Relaxed crystal structures

Zr3SiC (Cmcm), relaxed in r2SCAN:
{"group": "Cmcm", "cell": {"a": 3.493, "b": 11.204, "c": 8.822}, "sites": [["Zr", "4c", 0, 0.0583, 0.25], ["Zr", "8f", 0, 0.3689, 0.0512], ["Si", "4c", 0, 0.749, 0.25], ["C", "4a", 0, 0, 0]]}

Zr4GaC3 (P63/mmc), relaxed in r2SCAN:
{"group": "P6_3/mmc", "cell": {"a": 3.347, "c": 24.862}, "sites": [["Zr", "4e", 0, 0, 0.1588], ["Zr", "4f", "1/3", "2/3", 0.0528], ["Ga", "2c", "1/3", "2/3", 0.25], ["C", "2a", 0, 0, 0], ["C", "4f", "1/3", "2/3", 0.612]]}

Zr8C3N4 (R-3m), relaxed in r2SCAN:
{"group": "R-3m", "cell": {"a": 6.565, "c": 16.094}, "sites": [["Zr", "6c", 0, 0, 0.2513], ["Zr", "18h", 0.1713, 0.8287, 0.0854], ["C", "9e", 0.5, 0, 0], ["N", "3b", 0, 0, 0.5], ["N", "9d", 0.5, 0, 0.5]]}
